Relaxed structures: Pmmn Cu3Ge(100) on P21/m ZrTe3(001)

4 cells of Cu3Ge(100) on 4 of ZrTe3(001), with [01-1] along [1-10]; the film is strained by +3.4% and −3.6% in the plane and +0.2% along its normal. The learned potential PET-MAD placed the film on the substrate, for up to three pairs of terminations. DFT then relaxed up to 6 Å on each side of the interface, with the rest of the substrate held and the rest of the film rigid, and the same atoms of each slab alone.

The interface (72 Cu, 24 Ge, 48 Te and 16 Zr atoms), relaxed in r2SCAN+rVV10:
160
Lattice="3.9717 5.9159 0 -11.915 5.9159 0 0 0 43.2" pbc="T T F"
Te -6.951 3.787 6.648
Te -2.98 3.787 6.648
Te 0.992 3.787 6.648
Te -10.919 6.913 6.599
Te -6.947 6.913 6.599
Te -2.975 6.913 6.599
Te 0.996 6.913 6.599
Te -6.951 9.702 6.648
Zr -0.992 2.375 8.316
Zr -8.935 8.291 8.316
Zr -4.963 8.291 8.316
Zr -0.992 8.291 8.316
Te -8.936 5.337 9.461
Te -4.964 5.337 9.461
Te -0.993 5.337 9.461
Te 2.979 5.337 9.461
Te -2.979 2.366 10.519
Te 0.993 2.366 10.519
Te -6.95 8.282 10.519
Te -2.979 8.283 10.519
Zr -6.95 5.329 11.656
Zr -2.979 5.329 11.656
Zr 0.993 5.329 11.656
Zr -6.95 11.245 11.656
Te -4.965 3.914 13.322
Te -0.993 3.914 13.322
Te -8.936 9.83 13.322
Te -4.965 9.83 13.322
Te -0.993 0.789 13.395
Te -8.936 6.705 13.395
Te -4.965 6.705 13.395
Te -0.993 6.705 13.395
Te -2.979 2.373 16.696
Te 0.993 2.372 16.696
Te -6.95 8.288 16.696
Te -2.979 8.288 16.696
Te -6.95 5.163 16.769
Te -2.979 5.163 16.769
Te 0.993 5.163 16.769
Te -6.95 11.079 16.769
Zr -4.965 3.748 18.435
Zr -0.993 3.748 18.435
Zr -8.936 9.664 18.435
Zr -4.965 9.664 18.435
Te -8.958 6.719 19.545
Te -4.957 6.687 19.515
Te -0.993 0.806 19.636
Te -0.957 6.691 19.584
Te -6.935 3.741 20.605
Te -6.939 9.682 20.605
Te -2.984 3.709 20.654
Te 0.994 3.746 20.657
Zr -2.994 6.641 21.692
Zr -6.954 6.713 21.67
Zr -10.856 6.74 21.769
Zr 0.977 6.69 21.809
Te -4.952 8.171 23.156
Te 3.089 5.216 23.347
Te -8.851 5.233 23.427
Te -1.078 5.202 23.448
Te -5.043 5.303 23.425
Te -1.119 8.128 23.482
Te -8.815 8.211 23.468
Te -0.965 2.254 23.605
Cu -8.132 4.782 26.044
Cu 3.532 5.68 25.989
Ge -4.844 8.104 26.037
Cu -2.104 1.792 26.105
Cu 0.314 2.511 26.111
Cu -1.396 4.436 26.077
Cu -5.57 5.41 26.058
Cu -0.622 6.983 26.064
Cu -7.307 7.279 26.148
Cu -2.396 8.766 26.102
Cu -9.115 9.025 26.117
Ge -3.78 3.642 26.248
Ge 1.102 5.027 26.185
Ge -9.978 6.5 26.244
Cu -3.169 6.271 26.282
Cu -6.627 9.838 26.278
Ge -6.659 4.364 28.147
Ge -0.664 1.338 28.192
Cu -4.882 2.483 28.215
Cu 0.052 3.964 28.224
Cu 2.545 4.657 28.215
Ge -1.671 5.833 28.225
Cu -8.402 6.155 28.186
Cu 0.818 6.555 28.205
Cu -5.838 6.89 28.186
Cu -2.38 3.173 28.259
Cu -4.148 5.055 28.309
Cu -3.394 7.687 28.295
Cu -10.131 8.045 28.281
Ge -7.651 8.739 28.254
Cu -5.13 9.527 28.274
Cu -6.916 11.312 28.306
Cu -2.121 1.755 30.329
Cu 0.341 2.509 30.332
Ge -3.851 3.564 30.338
Cu -1.384 4.328 30.326
Cu -8.071 4.743 30.323
Ge 1.106 5.05 30.322
Cu -5.599 5.457 30.328
Cu 3.568 5.798 30.339
Cu -3.107 6.221 30.343
Ge -9.811 6.533 30.337
Cu -0.631 6.947 30.314
Cu -7.338 7.267 30.299
Ge -4.849 8.015 30.337
Cu -2.351 8.792 30.33
Cu -9.069 9.165 30.34
Cu -6.594 9.883 30.35
Ge -0.681 1.411 32.402
Cu -4.897 2.481 32.434
Cu -2.427 3.216 32.429
Cu 0.068 3.96 32.434
Ge -6.638 4.369 32.402
Cu 2.538 4.695 32.429
Cu -4.15 5.071 32.434
Cu -10.854 5.439 32.434
Ge -1.674 5.848 32.402
Cu -8.384 6.174 32.429
Cu 0.814 6.55 32.434
Cu -5.89 6.918 32.434
Cu -3.419 7.653 32.429
Cu -10.108 8.029 32.434
Ge -7.631 8.806 32.402
Cu -5.143 9.508 32.434
Cu -2.122 1.757 34.477
Cu 0.313 2.48 34.497
Ge -3.87 3.569 34.516
Cu -1.4 4.385 34.473
Cu -8.08 4.715 34.477
Ge 1.095 5.048 34.516
Cu -5.644 5.438 34.497
Cu 3.565 5.864 34.473
Cu -3.115 6.194 34.477
Ge -9.827 6.527 34.516
Cu -0.68 6.917 34.497
Cu -7.357 7.343 34.473
Ge -4.863 8.006 34.516
Cu -2.393 8.822 34.473
Cu -9.072 9.152 34.477
Cu -6.637 9.875 34.497
Cu -4.905 2.51 36.543
Cu -2.378 3.214 36.526
Cu 0.06 3.989 36.543
Cu 2.586 4.693 36.526
Cu -10.862 5.468 36.543
Cu -8.335 6.172 36.526
Cu -5.898 6.947 36.543
Cu -3.371 7.651 36.526
Cu -4.136 5.09 36.553
Cu 0.828 6.569 36.553
Cu -10.094 8.048 36.553
Cu -5.129 9.527 36.553
Ge -0.672 1.401 36.695
Ge -6.629 4.359 36.695
Ge -1.665 5.838 36.695
Ge -7.622 8.796 36.695

The strained slab of Pmmn Cu3Ge(100) alone (72 Cu and 24 Ge atoms), relaxed in r2SCAN+rVV10:
96
Lattice="3.9717 5.9159 0 -11.915 5.9159 0 0 0 24" pbc="T T F"
Ge -3.869 3.558 6.654
Ge 1.095 5.037 6.654
Ge -9.827 6.517 6.654
Ge -4.862 7.996 6.654
Cu -2.158 1.746 6.804
Cu 0.361 2.442 6.805
Cu -1.399 4.292 6.77
Cu -8.116 4.704 6.805
Cu -5.596 5.398 6.805
Cu 3.566 5.771 6.77
Cu -3.152 6.184 6.805
Cu -0.632 6.878 6.805
Cu -7.355 7.25 6.769
Cu -2.391 8.729 6.769
Cu -9.108 9.14 6.805
Cu -6.59 9.837 6.805
Ge -0.672 1.365 8.828
Cu -4.847 2.47 8.844
Cu 0.117 3.95 8.845
Ge -6.63 4.323 8.828
Cu -10.805 5.428 8.844
Ge -1.665 5.802 8.828
Cu -5.839 6.907 8.844
Ge -7.622 8.76 8.828
Cu -2.405 3.182 8.863
Cu 2.559 4.661 8.863
Cu -4.131 5.02 8.883
Cu -8.363 6.141 8.862
Cu 0.834 6.499 8.883
Cu -3.398 7.621 8.863
Cu -10.089 7.978 8.883
Cu -5.124 9.458 8.883
Cu -2.107 1.743 10.944
Cu 0.368 2.481 10.933
Cu -1.363 4.304 10.932
Cu -8.065 4.702 10.944
Cu -5.588 5.439 10.933
Cu 3.602 5.782 10.932
Cu -3.1 6.181 10.944
Cu -0.624 6.918 10.933
Cu -7.32 7.261 10.932
Cu -2.356 8.741 10.932
Cu -9.058 9.139 10.944
Cu -6.582 9.876 10.933
Ge -3.84 3.551 10.965
Ge 1.124 5.03 10.965
Ge -9.798 6.509 10.965
Ge -4.833 7.988 10.965
Ge -0.662 1.393 13.012
Cu -4.878 2.463 13.043
Cu -2.408 3.198 13.039
Cu 0.086 3.942 13.043
Ge -6.62 4.351 13.012
Cu 2.556 4.677 13.039
Cu -4.132 5.054 13.044
Cu -10.836 5.421 13.043
Ge -1.655 5.83 13.012
Cu -8.366 6.156 13.039
Cu 0.833 6.533 13.044
Cu -5.871 6.9 13.043
Cu -3.401 7.635 13.039
Cu -10.089 8.012 13.044
Ge -7.613 8.788 13.012
Cu -5.125 9.491 13.044
Cu -2.104 1.74 15.086
Cu 0.331 2.463 15.106
Ge -3.851 3.552 15.125
Cu -1.381 4.367 15.082
Cu -8.061 4.698 15.086
Ge 1.113 5.031 15.125
Cu -5.626 5.421 15.106
Cu 3.583 5.846 15.082
Cu -3.097 6.177 15.086
Ge -9.809 6.51 15.125
Cu -0.662 6.899 15.106
Cu -7.339 7.325 15.082
Ge -4.845 7.989 15.125
Cu -2.374 8.804 15.082
Cu -9.054 9.135 15.086
Cu -6.619 9.857 15.106
Cu -2.36 3.196 17.135
Cu 2.605 4.675 17.135
Cu -8.317 6.154 17.135
Cu -3.353 7.633 17.135
Cu -4.886 2.492 17.152
Cu 0.078 3.971 17.152
Cu -4.118 5.072 17.162
Cu -10.844 5.45 17.152
Cu 0.847 6.551 17.162
Cu -5.879 6.929 17.152
Cu -10.075 8.03 17.162
Cu -5.111 9.509 17.162
Ge -0.654 1.383 17.304
Ge -6.611 4.341 17.304
Ge -1.646 5.82 17.304
Ge -7.604 8.778 17.304
